Relaxed surfaces of Cu2Al2NiAg3 (P4/nmm)

Miller indices refer to the conventional cell with roughly a = 2.9 Å, c = 26.6 Å. A slab's termination, or an adsorbate's site, needn't be the most stable one. Unless it was free, the lattice is the bulk crystal's, which may come from another functional.

A (001) slab (6 Ag, 4 Al, 4 Cu and 2 Ni atoms), relaxed in RPBE:
16
Lattice="2.9822 0 0 0 2.9822 0 0 0 39.335" pbc="T T F"
Ag 2.237 2.237 7.226
Ag 0.746 0.746 9.296
Ag 2.237 2.237 11.407
Cu 0.746 0.746 13.212
Al 2.237 2.237 14.67
Ni 0.746 0.746 16.087
Al 2.237 2.237 17.491
Cu 0.746 0.746 18.947
Cu 2.237 2.237 20.388
Al 0.746 0.746 21.844
Ni 2.237 2.237 23.248
Al 0.746 0.746 24.665
Cu 2.237 2.237 26.123
Ag 0.746 0.746 27.928
Ag 2.237 2.237 30.039
Ag 0.746 0.746 32.109

A (001) slab with O added as an adsorbate (30 Ag, 20 Al, 20 Cu, 10 Ni and 1 O atoms), relaxed in RPBE with the first 40 atoms held:
81
Lattice="2.9822 5.9643 0 -5.9643 2.9822 0 0 0 39.335" pbc="T T F"
Ag -3.728 2.237 5.976
Ag -0.746 2.237 5.976
Ag -3.728 5.219 5.976
Ag -0.746 5.219 5.976
Ag 2.237 5.219 5.976
Ag -5.219 3.728 8.046
Ag -2.237 3.728 8.046
Ag 0.746 3.728 8.046
Ag -2.237 6.71 8.046
Ag 0.746 6.71 8.046
Ag -3.728 2.237 10.157
Ag -0.746 2.237 10.157
Ag -3.728 5.219 10.157
Ag -0.746 5.219 10.157
Ag 2.237 5.219 10.157
Cu -5.219 3.728 11.962
Cu -2.237 3.728 11.962
Cu 0.746 3.728 11.962
Cu -2.237 6.71 11.962
Cu 0.746 6.71 11.962
Al -3.728 2.237 13.42
Al -0.746 2.237 13.42
Al -3.728 5.219 13.42
Al -0.746 5.219 13.42
Al 2.237 5.219 13.42
Ni -5.219 3.728 14.837
Ni -2.237 3.728 14.837
Ni 0.746 3.728 14.837
Ni -2.237 6.71 14.837
Ni 0.746 6.71 14.837
Al -3.728 2.237 16.241
Al -0.746 2.237 16.241
Al -3.728 5.219 16.241
Al -0.746 5.219 16.241
Al 2.237 5.219 16.241
Cu -5.219 3.728 17.697
Cu -2.237 3.728 17.697
Cu 0.746 3.728 17.697
Cu -2.237 6.71 17.697
Cu 0.746 6.71 17.697
Cu -3.728 2.237 19.133
Cu -0.745 2.237 19.131
Cu -3.729 5.22 19.131
Cu -0.745 5.218 19.131
Cu 2.236 5.218 19.131
Al -5.219 3.728 20.585
Al -2.236 3.728 20.585
Al 0.746 3.728 20.59
Al -2.237 6.71 20.585
Al 0.745 6.71 20.585
Ni -3.728 2.237 21.983
Ni -0.745 2.234 21.989
Ni -3.725 5.219 21.989
Ni -0.748 5.218 21.989
Ni 2.236 5.221 21.989
Al -5.215 3.728 23.406
Al -2.236 3.724 23.406
Al 0.746 3.728 23.411
Al -2.237 6.713 23.406
Al 0.742 6.709 23.406
Cu -3.728 2.237 24.87
Cu -0.744 2.232 24.867
Cu -3.723 5.221 24.867
Cu -0.75 5.217 24.867
Cu 2.235 5.224 24.867
Ag -5.214 3.737 26.685
Ag -2.227 3.723 26.685
Ag 0.746 3.728 26.687
Ag -2.246 6.714 26.685
Ag 0.741 6.7 26.685
Ag -3.728 2.237 28.731
Ag -0.737 2.217 28.803
Ag -3.708 5.228 28.803
Ag -0.765 5.21 28.803
Ag 2.228 5.238 28.803
Ag 0.746 3.728 30.82
Ag -5.254 3.761 30.882
Ag -2.203 3.763 30.882
Ag -2.27 6.674 30.882
Ag 0.781 6.676 30.882
O -3.728 2.237 31.617
